Relaxed structures from a DFT study of the (311) twin boundary in MnP-type NiSi

They can include metastable forms and reference structures, such as a clean host or a free molecule. Learned potentials proposed many of the starting structures, and made any amorphous part.

One form of the boundary (64 Ni and 64 Si atoms), relaxed in r2SCAN:
128
Lattice="6.4961 0 0 -1.33 10.0057 0 0 0 23.4603" pbc="T T T"
Ni 2.663 1.078 0.047
Ni 5.355 1.344 0.387
Si -0.626 9.93 0.441
Si -0.701 5.346 0.77
Ni 2.837 7.246 0.802
Ni -0.996 7.623 0.944
Si 2.616 9.52 1.026
Si 2.559 4.946 1.384
Ni 4.454 3.574 1.607
Ni 0.612 3.823 1.855
Si 2.513 2.376 1.994
Si 0.972 7.759 2.128
Ni 4.558 9.74 2.294
Ni 2.039 0.041 2.368
Si 5.715 2.022 2.672
Si 4.207 7.39 2.759
Ni -0.352 6.023 3.071
Ni 2.265 6.236 3.26
Si 3.981 0.289 3.499
Si 4.185 4.883 3.496
Ni 1.215 2.078 3.82
Ni 3.864 2.551 4.042
Si 1.019 4.45 4.119
Ni 1.278 8.412 4.307
Si -0.586 9.793 4.261
Ni 3.897 8.746 4.548
Si -0.805 7.269 5.011
Si 5.983 2.704 5.188
Ni 2.946 4.815 5.419
Ni 5.617 4.941 5.376
Si 2.764 7.058 5.401
Ni 3.066 0.618 5.54
Si 2.178 2.716 5.855
Ni 0.749 0.996 6.235
Si 5.096 0.547 6.362
Si 0.364 8.862 6.465
Ni 4.26 2.749 6.693
Si 0.955 4.704 6.815
Ni 2.676 8.767 6.981
Ni -0.293 6.652 7.235
Si 4.39 5.078 7.286
Ni 2.411 6.321 7.516
Si 4.291 7.555 7.977
Si 6.142 2.098 8.072
Ni 2.277 0.137 8.242
Ni 4.821 9.785 8.282
Si 2.648 2.431 8.511
Si 1.149 7.838 8.612
Ni 0.799 3.805 8.96
Ni 4.639 3.584 9.063
Si 2.727 4.937 9.297
Si 2.88 9.563 9.424
Ni -0.827 7.625 9.754
Si -0.561 5.363 9.889
Ni 2.997 7.223 9.923
Si -0.377 9.943 10.153
Ni 5.554 1.351 10.28
Ni 2.928 1.126 10.489
Si 1.025 2.477 10.735
Si 1.052 7.119 11.087
Ni 1.336 4.86 11.248
Ni 3.992 5.15 11.172
Si 4.288 2.892 11.327
Si 4.35 7.477 11.703
Ni 2.503 8.928 11.777
Ni -0.189 8.662 12.117
Si 5.793 0.075 12.171
Ni 2.329 2.759 12.532
Si 5.867 4.659 12.5
Ni 6.162 2.382 12.675
Si 2.55 0.485 12.757
Si 2.607 5.059 13.115
Ni 0.712 6.432 13.337
Ni 4.554 6.183 13.585
Si 2.653 7.63 13.725
Si 4.194 2.246 13.858
Ni 0.608 0.266 14.024
Ni 3.128 9.965 14.098
Si -0.548 7.984 14.402
Si 0.96 2.616 14.49
Ni 5.518 3.982 14.801
Ni 2.901 3.77 14.99
Si 0.982 5.123 15.226
Si 1.185 9.716 15.229
Ni 3.951 7.927 15.55
Si 4.147 5.556 15.849
Ni 1.302 7.455 15.772
Si 5.752 0.213 15.991
Ni 3.888 1.594 16.037
Ni 1.27 1.26 16.278
Si 5.971 2.736 16.741
Si -0.817 7.302 16.919
Si 2.403 2.947 17.131
Ni -0.45 5.064 17.107
Ni 2.22 5.191 17.149
Ni 2.1 9.388 17.27
Si 2.988 7.29 17.585
Ni 4.418 9.01 17.965
Si 0.07 9.458 18.092
Si 4.802 1.143 18.195
Ni 0.906 7.257 18.423
Si 4.211 5.302 18.545
Ni 2.49 1.239 18.711
Ni 5.459 3.354 18.965
Si 0.776 4.928 19.016
Ni 2.755 3.685 19.247
Si 0.875 2.451 19.707
Si -0.976 7.908 19.802
Ni 0.345 0.221 20.012
Ni 2.889 9.869 19.972
Si 2.519 7.575 20.242
Si 4.017 2.168 20.342
Ni 4.367 6.2 20.69
Ni 0.527 6.422 20.793
Si 2.439 5.069 21.027
Si 2.286 0.443 21.154
Ni 5.993 2.38 21.484
Si 5.727 4.643 21.62
Ni 2.17 2.782 21.653
Si 5.543 0.063 21.883
Ni -0.387 8.655 22.01
Ni 2.238 8.879 22.219
Si 4.141 7.528 22.465
Si 4.114 2.886 22.817
Ni 1.174 4.856 22.902
Ni 3.83 5.146 22.978
Si 0.878 7.114 23.058
Si 0.816 2.528 23.433

One form of the boundary (72 Ni and 72 Si atoms), relaxed in r2SCAN:
144
Lattice="6.4961 0 0 -1.33 10.0057 0 0 0 26.8837" pbc="T T T"
Ni 1.578 9.253 0.038
Si 0.043 1.189 0.266
Si 5.034 6.578 0.412
Ni 0.426 5.171 0.615
Ni 3.069 5.44 0.867
Si 4.945 4.048 1.098
Si 3.503 9.449 1.287
Ni 1.993 1.41 1.508
Ni 4.617 1.735 1.623
Si 1.733 3.686 1.78
Si 0.259 9.055 1.835
Ni 2.138 7.632 2.041
Ni 4.822 7.892 2.281
Si 0.194 6.475 2.488
Si 0.086 1.929 2.774
Ni 3.691 3.833 3
Ni -0.168 4.174 3.015
Si 3.412 6.114 3.125
Ni 5.238 0.158 3.471
Si 3.345 1.575 3.629
Ni 1.343 0.332 3.691
Si 1.929 9.007 3.873
Si 1.727 4.323 4.338
Ni 5.394 6.26 4.333
Ni 1.521 6.66 4.456
Si 5.226 8.517 4.478
Si 5.162 3.948 4.923
Ni 3.161 2.977 5.541
Si 3.47 6.847 5.59
Ni 3.357 9.191 5.635
Si 0.094 0.667 5.662
Ni 0.611 8.975 5.712
Ni 0.488 2.922 6.022
Si 3.397 0.876 6.349
Si 0.235 6.516 6.374
Ni 2.091 5.105 6.505
Ni 4.749 5.412 6.637
Si 4.993 2.926 7.211
Ni 1.466 0.81 7.559
Si 3.532 8.232 7.57
Ni 5.343 0.584 7.671
Si 1.844 3.161 7.819
Si 0.373 8.504 7.925
Ni 0.039 4.679 8.136
Ni 3.715 4.319 8.511
Si 1.945 5.916 8.591
Si 3.374 0.351 8.885
Si 5.118 6.168 9.124
Ni 4.934 8.476 9.204
Ni 2.195 8.083 9.311
Si 0.142 0.8 9.531
Ni 4.752 2.178 9.61
Ni 2.11 1.973 9.844
Si 0.216 3.368 9.985
Ni 3.202 6.005 10.498
Si 0.258 7.923 10.464
Ni 0.541 5.659 10.552
Si 3.459 3.727 10.694
Si 3.542 8.326 11.122
Ni 1.679 9.738 11.177
Si 4.951 0.93 11.535
Ni -1.004 9.497 11.456
Si 5.08 5.513 11.784
Ni 1.496 3.559 11.885
Ni 5.346 3.242 11.995
Si 1.715 1.296 12.136
Si 1.81 5.861 12.431
Ni -0.08 7.263 12.675
Ni 3.76 6.984 12.934
Si 1.87 8.429 13.109
Si 3.391 3.045 13.22
Ni 6.279 1.105 13.364
Ni 3.588 0.753 13.48
Si 5.124 8.816 13.708
Si 0.133 3.428 13.854
Ni 4.74 4.834 14.057
Ni 2.097 4.566 14.309
Si 0.221 5.957 14.54
Si 1.663 0.556 14.729
Ni 3.174 8.596 14.95
Ni 0.55 8.271 15.065
Si 3.433 6.32 15.222
Si 4.907 0.951 15.277
Ni 3.028 2.374 15.483
Ni 0.345 2.114 15.723
Si 4.972 3.531 15.93
Si 5.08 8.076 16.216
Ni 1.475 6.173 16.442
Ni 5.335 5.832 16.457
Si 1.754 3.892 16.567
Ni -0.072 9.848 16.913
Si 1.821 8.431 17.071
Ni 3.823 9.674 17.133
Si 3.237 0.999 17.315
Ni -0.228 3.746 17.774
Si 3.44 5.682 17.78
Si -0.06 1.488 17.92
Ni 3.646 3.346 17.898
Si 0.004 6.058 18.365
Si 1.696 3.159 19.032
Ni 2.005 7.029 18.983
Ni 1.809 0.815 19.077
Si 5.072 9.339 19.104
Ni 4.555 1.031 19.154
Ni 4.679 7.084 19.464
Si 4.931 3.489 19.816
Si 1.77 9.129 19.791
Ni 3.076 4.901 19.947
Ni 0.417 4.594 20.079
Si 0.173 7.08 20.653
Si 1.634 1.774 21.012
Ni 3.701 9.196 21.001
Ni -0.177 9.422 21.113
Si 3.322 6.845 21.261
Si 4.793 1.502 21.367
Ni 5.127 5.327 21.578
Si 3.222 4.089 22.033
Ni 1.452 5.687 21.953
Si 1.793 9.655 22.326
Ni 0.232 1.53 22.645
Si 0.048 3.838 22.566
Ni 2.971 1.923 22.753
Si 5.024 9.205 22.973
Ni 0.414 7.827 23.052
Ni 3.057 8.033 23.286
Si 4.95 6.637 23.427
Si 4.908 2.083 23.906
Ni 1.964 4.001 23.939
Ni 4.626 4.346 23.994
Si 1.707 6.278 24.135
Ni 3.487 0.268 24.618
Si 1.624 1.68 24.564
Ni 6.17 0.508 24.898
Si 0.215 9.076 24.977
Si 0.086 4.493 25.226
Ni 3.67 6.447 25.327
Ni -0.18 6.764 25.437
Si 3.451 8.71 25.578
Si 3.357 4.145 25.873
Ni 5.247 2.742 26.117
Ni 1.406 3.022 26.375
Si 3.296 1.577 26.551
Si 1.775 6.961 26.662
Ni -1.113 8.901 26.806

One form of the boundary (68 Ni and 68 Si atoms), relaxed in r2SCAN:
136
Lattice="6.4961 0 0 -1.33 10.0057 0 0 0 25.1144" pbc="T T T"
Si 5.722 2.485 0.105
Si 4.273 7.884 0.373
Ni 1.344 9.81 0.48
Ni 5.363 0.167 0.585
Si 2.476 2.12 0.75
Si 1.031 7.468 0.91
Ni 2.917 6.064 1.085
Ni 5.579 6.371 1.421
Si 0.941 4.917 1.56
Si 0.817 0.333 1.75
Ni 4.436 2.317 1.963
Ni 0.573 2.598 2.077
Si 4.22 4.576 2.213
Si 2.701 9.957 2.368
Ni 4.632 8.652 2.674
Ni 0.75 8.737 2.787
Si 2.699 7.403 2.928
Si 2.465 2.808 3.322
Ni -0.334 4.764 3.454
Ni 2.319 5.073 3.475
Si -0.682 7.072 3.776
Ni 1.077 0.821 3.99
Si 5.833 2.435 4.019
Ni 3.789 1.258 4.149
Ni 1.339 7.105 4.694
Si 4.251 5.272 4.777
Si 4.192 9.844 4.769
Ni 3.891 7.579 4.912
Si 1.47 9.375 4.987
Si 1.102 4.941 5.416
Ni 2.948 3.568 5.531
Ni 5.654 3.871 5.904
Si 0.997 0.67 6.185
Si 4.367 1.865 6.211
Ni -0.715 6.429 6.235
Ni 2.951 6.009 6.641
Si 1.2 7.593 6.835
Ni 5.533 0.13 7.21
Si 4.361 7.832 7.275
Ni 1.524 9.843 7.352
Si 2.31 2.17 7.463
Ni 1.242 4.123 7.538
Si 6.16 2.416 7.687
Ni 3.953 3.783 7.826
Si 5.754 5.104 8.122
Si -0.458 9.515 8.502
Ni -0.191 7.271 8.717
Ni 2.498 7.647 8.657
Si 2.674 5.368 8.857
Si 2.859 9.906 9.202
Ni 2.248 1.174 9.474
Ni 6.103 1.101 9.581
Si 4.182 2.454 9.668
Si 4.367 7.061 9.938
Ni 0.687 5.083 9.993
Ni 4.529 4.765 10.16
Si 0.962 2.837 10.316
Si 1.104 7.389 10.586
Ni -0.778 8.831 10.752
Ni 3.075 8.54 11.04
Si 1.194 9.908 11.268
Si 2.574 4.606 11.371
Ni 5.501 2.669 11.536
Ni 2.836 2.33 11.649
Si 5.757 0.379 11.796
Si -0.645 4.947 12.035
Ni 3.986 6.371 12.211
Ni 1.311 6.107 12.482
Si -0.556 7.521 12.662
Si 0.893 2.122 12.93
Ni 3.822 0.196 13.037
Ni -0.197 9.839 13.143
Si 2.69 7.886 13.308
Si 4.136 2.538 13.467
Ni 2.249 3.942 13.642
Ni -0.412 3.634 13.978
Si 4.225 5.088 14.117
Si 4.349 9.672 14.307
Ni 0.731 7.688 14.52
Ni 4.593 7.408 14.634
Si 0.946 5.43 14.77
Si 2.466 0.049 14.925
Ni 0.535 1.354 15.231
Ni 4.416 1.269 15.344
Si 2.468 2.603 15.485
Si 2.701 7.198 15.879
Ni 2.847 4.933 16.033
Ni 5.5 5.241 16.011
Si 5.848 2.933 16.333
Ni 4.089 9.184 16.547
Si -0.667 7.57 16.576
Ni 1.377 8.748 16.707
Si 0.974 0.162 17.326
Ni 3.827 2.901 17.251
Si 0.915 4.733 17.334
Si 3.696 0.631 17.544
Ni 1.275 2.427 17.469
Si 4.064 5.065 17.973
Ni 2.218 6.438 18.088
Ni -0.488 6.134 18.461
Si 4.169 9.335 18.742
Ni 5.881 3.577 18.792
Si 0.799 8.14 18.768
Ni 2.215 3.997 19.198
Si 3.966 2.413 19.392
Si 0.806 2.174 19.833
Ni -0.367 9.876 19.767
Ni 3.642 0.163 19.909
Si 2.856 7.836 20.02
Ni 3.924 5.883 20.095
Si -0.994 7.589 20.244
Ni 1.213 6.223 20.384
Si -0.587 4.902 20.679
Si 5.624 0.491 21.06
Ni 2.668 2.358 21.214
Ni 5.357 2.735 21.274
Si 2.492 4.638 21.414
Si 2.307 0.099 21.759
Ni 2.918 8.831 22.031
Ni -0.936 8.905 22.138
Si 0.984 7.552 22.225
Si 0.8 2.945 22.495
Ni 4.479 4.923 22.55
Ni 0.638 5.24 22.717
Si 4.204 7.169 22.874
Si 4.063 2.617 23.143
Ni 5.944 1.175 23.309
Ni 2.091 1.465 23.597
Si 3.973 0.097 23.825
Si 2.592 5.399 23.928
Ni -0.335 7.336 24.094
Ni 2.33 7.675 24.206
Si -0.59 9.627 24.353
Si 5.811 5.059 24.592
Ni 1.181 3.635 24.768
Ni 3.856 3.899 25.039

The cleaved cell (72 Ni and 72 Si atoms), relaxed in r2SCAN:
144
Lattice="6.4961 0 0 -1.33 10.0057 0 0 0 39.8837" pbc="T T F"
Ni 5.314 4.735 6.542
Si 3.718 6.179 6.709
Si 0.218 6.404 6.844
Ni 1.912 4.95 6.915
Si 3.572 8.393 7.567
Si 5.575 2.749 7.742
Ni 5.318 0.534 8.03
Ni 1.311 0.819 7.954
Si 0.352 8.523 8.035
Si 1.751 3.057 8.162
Ni 3.817 4.44 8.564
Ni 0.048 4.714 8.561
Si 3.295 0.373 8.889
Si 1.952 5.966 8.883
Ni 4.93 8.495 9.39
Si 5.143 6.215 9.477
Ni 2.255 8.133 9.471
Si 0.112 0.792 9.831
Ni 4.723 2.171 9.914
Ni 2.118 1.923 10.17
Si 0.239 3.331 10.307
Si 0.299 7.955 10.617
Ni 3.204 6.014 10.763
Si 3.452 3.754 10.854
Ni 0.56 5.676 10.868
Si 3.562 8.336 11.304
Ni 1.706 9.758 11.382
Ni -0.973 9.497 11.705
Si 4.956 0.929 11.82
Si 5.082 5.524 12.047
Ni 1.534 3.577 12.168
Ni 5.357 3.253 12.252
Si 1.753 1.297 12.415
Si 1.844 5.88 12.709
Ni -0.035 7.287 12.895
Ni 3.793 7.025 13.174
Si 1.913 8.457 13.32
Si 3.409 3.058 13.476
Ni 6.299 1.112 13.628
Ni 3.614 0.755 13.752
Si 5.165 8.827 13.946
Si 0.149 3.445 14.106
Ni 4.756 4.854 14.309
Ni 2.117 4.581 14.579
Si 0.244 5.988 14.783
Si 1.681 0.583 14.988
Ni 3.205 8.619 15.188
Ni 0.589 8.301 15.298
Si 4.934 0.978 15.542
Si 3.459 6.349 15.465
Ni 3.054 2.398 15.751
Ni 0.373 2.144 15.983
Si 4.997 3.556 16.185
Si 5.115 8.103 16.452
Ni 5.363 5.857 16.702
Ni 1.503 6.199 16.689
Si 1.782 3.92 16.833
Ni -0.044 9.87 17.168
Si 1.851 8.454 17.316
Ni 3.856 9.693 17.385
Si 3.266 1.019 17.577
Ni -0.203 3.769 18.032
Si 3.475 5.715 18.036
Si -0.031 1.51 18.18
Ni 3.671 3.376 18.156
Si 0.022 6.093 18.611
Ni 2.029 7.053 19.222
Ni 1.836 0.834 19.336
Si 1.721 3.181 19.297
Ni 4.583 1.05 19.412
Si 5.095 9.362 19.365
Ni 4.704 7.112 19.729
Si 1.802 9.148 20.043
Si 4.956 3.515 20.076
Ni 3.098 4.927 20.203
Ni 0.441 4.636 20.323
Si 0.207 7.099 20.909
Si 1.663 1.788 21.271
Ni 3.728 9.216 21.268
Ni -0.146 9.435 21.374
Si 3.343 6.865 21.52
Si 4.821 1.532 21.623
Ni 5.153 5.342 21.837
Ni 1.472 5.701 22.217
Si 3.245 4.113 22.292
Si 1.824 9.682 22.584
Si 0.072 3.859 22.837
Ni 0.259 1.553 22.9
Ni 2.998 1.951 23.011
Si 5.054 9.227 23.235
Ni 0.442 7.851 23.313
Ni 3.086 8.054 23.546
Si 4.975 6.653 23.682
Si 4.932 2.1 24.169
Ni 1.997 4.026 24.209
Ni 4.645 4.359 24.268
Si 1.729 6.3 24.402
Si 1.65 1.696 24.816
Ni 3.512 0.277 24.875
Ni 6.188 0.521 25.153
Si 0.235 9.097 25.244
Si 0.116 4.504 25.492
Ni 3.691 6.456 25.578
Ni -0.154 6.785 25.679
Si 3.459 8.717 25.852
Si 3.371 4.18 26.173
Ni 5.264 2.755 26.386
Ni 1.43 3.021 26.636
Si 3.308 1.576 26.804
Si 1.798 6.961 26.958
Ni -1.087 8.905 27.079
Ni 1.563 9.245 27.206
Si 0.084 1.192 27.403
Si 5.062 6.57 27.517
Ni 0.462 5.146 27.762
Ni 3.11 5.492 28.086
Si 4.966 4.062 28.26
Si 3.524 9.436 28.377
Ni 2.023 1.384 28.647
Ni 4.678 1.711 28.732
Si 1.785 3.676 28.933
Si 0.239 9.065 29.079
Ni 2.121 7.713 29.209
Ni 4.767 7.815 29.379
Si 0.144 6.445 29.588
Si 0.083 1.862 29.965
Ni -0.146 4.109 30.148
Ni 3.705 3.999 30.154
Si 3.214 6.244 30.53
Si 3.444 1.541 30.607
Ni 3.922 9.854 30.613
Ni 1.426 0.399 30.909
Ni 5.239 5.98 31.313
Si 1.922 8.83 31.297
Ni 1.217 6.706 31.52
Si 1.695 4.478 31.555
Si 5.315 8.18 31.617
Ni 0.504 2.579 32.127
Si 5.065 3.782 32.088
Ni 3.021 2.881 32.329
Ni 3.932 0.497 32.594
Si 6.227 0.405 32.69
Ni 0.368 8.99 32.904
Si 1.913 1.201 33.341

The cleaved cell (72 Ni and 72 Si atoms), relaxed in r2SCAN:
144
Lattice="6.4961 0 0 -1.33 10.0057 0 0 0 39.8837" pbc="T T F"
Si 2.308 7.103 7.017
Ni 3.361 9.151 7.189
Si 0.209 0.282 7.313
Si 5.69 4.443 7.315
Ni 0.839 8.952 7.414
Ni 3.438 3.275 7.688
Si 3.446 0.943 7.793
Ni 0.462 2.637 7.793
Ni 1.658 5.113 7.951
Ni 4.171 6.029 7.977
Si -0.036 6.704 7.952
Si 5.091 2.711 9.027
Si 3.649 8.022 9.032
Ni 1.491 0.767 9.159
Ni 5.373 0.451 9.29
Si 1.9 3.171 9.405
Si 0.376 8.498 9.551
Ni -0.083 4.696 9.69
Ni 3.795 4.401 9.998
Si 1.942 5.931 10.035
Si 3.383 0.337 10.422
Si 5.112 6.194 10.767
Ni 4.91 8.472 10.798
Ni 2.237 8.088 10.86
Si 0.159 0.767 11.13
Ni 4.746 2.146 11.241
Ni 2.102 1.951 11.421
Si 0.214 3.357 11.55
Ni 3.161 5.977 12.031
Si 0.282 7.917 12.042
Ni 0.529 5.639 12.106
Si 3.455 3.73 12.213
Si 3.54 8.296 12.696
Ni 1.684 9.725 12.759
Ni -0.999 9.481 13.057
Si 4.957 0.9 13.15
Ni 1.505 3.565 13.441
Si 5.058 5.507 13.352
Ni 5.347 3.236 13.568
Si 1.723 1.294 13.717
Si 1.809 5.861 13.988
Ni -0.082 7.256 14.257
Ni 3.761 6.976 14.523
Si 1.876 8.418 14.69
Si 3.393 3.042 14.788
Ni 6.289 1.099 14.958
Ni 3.594 0.75 15.065
Si 5.128 8.807 15.301
Si 0.143 3.427 15.42
Ni 4.749 4.833 15.63
Ni 2.108 4.57 15.876
Si 0.232 5.956 16.117
Si 1.673 0.559 16.312
Ni 3.174 8.593 16.542
Ni 0.555 8.273 16.649
Si 3.444 6.318 16.807
Si 4.914 0.956 16.864
Ni 3.037 2.38 17.063
Ni 0.357 2.12 17.3
Si 4.984 3.533 17.507
Si 5.085 8.077 17.804
Ni 5.347 5.831 18.034
Ni 1.483 6.175 18.02
Si 1.766 3.899 18.145
Ni -0.062 9.853 18.493
Si 1.827 8.436 18.66
Ni 3.832 9.678 18.715
Si 3.247 1.007 18.898
Ni -0.217 3.749 19.355
Si 3.452 5.69 19.362
Si -0.048 1.492 19.501
Ni 3.657 3.353 19.478
Si 0.01 6.066 19.945
Si 1.705 3.158 20.615
Ni 2.014 7.032 20.561
Ni 1.82 0.814 20.66
Ni 4.566 1.033 20.735
Si 5.081 9.345 20.688
Ni 4.689 7.092 21.047
Si 4.942 3.493 21.398
Si 1.788 9.132 21.371
Ni 3.082 4.906 21.526
Ni 0.43 4.604 21.66
Si 0.187 7.084 22.236
Si 1.656 1.769 22.596
Ni 3.716 9.199 22.59
Ni -0.16 9.421 22.7
Si 3.331 6.851 22.842
Si 4.808 1.509 22.945
Ni 5.137 5.33 23.152
Ni 1.463 5.691 23.537
Si 3.229 4.096 23.611
Si 1.812 9.663 23.912
Si 0.054 3.842 24.147
Ni 0.249 1.531 24.226
Ni 2.992 1.931 24.337
Ni 0.426 7.836 24.638
Si 5.039 9.214 24.564
Ni 3.073 8.042 24.87
Si 4.96 6.638 25
Si 4.927 2.082 25.496
Ni 1.978 3.999 25.525
Ni 4.621 4.336 25.568
Si 1.718 6.285 25.721
Si 1.646 1.672 26.139
Ni 3.509 0.268 26.207
Ni 6.187 0.516 26.497
Si 0.226 9.083 26.575
Si 0.093 4.492 26.774
Ni 3.679 6.449 26.889
Ni -0.174 6.775 26.994
Si 3.465 8.707 27.184
Si 3.359 4.16 27.471
Ni 5.261 2.758 27.704
Ni 1.413 3.006 27.937
Si 3.326 1.567 28.147
Si 1.779 6.947 28.253
Ni -1.097 8.925 28.413
Ni 1.589 9.239 28.511
Si 0.028 1.201 28.787
Si 5.022 6.573 28.838
Ni 0.4 5.134 29.018
Ni 3.06 5.449 29.361
Si 4.889 4.06 29.577
Si 3.503 9.476 29.814
Ni 1.995 1.38 29.932
Ni 4.657 1.76 30.118
Si 1.676 3.629 30.217
Si 0.296 9.007 30.359
Ni 2.196 7.643 30.493
Ni 4.805 7.848 30.693
Si 0.22 6.437 30.866
Si 0.082 1.906 31.438
Ni 3.566 3.825 31.45
Ni -0.232 4.119 31.403
Si 3.44 6.12 31.731
Ni 5.285 0.018 32.008
Si 3.322 1.515 31.974
Ni 1.388 0.279 32.154
Si 1.948 8.997 32.488
Si 1.625 4.512 32.596
Ni 5.47 6.198 32.645
Ni 1.458 6.767 32.747
Si -0.895 8.413 32.867
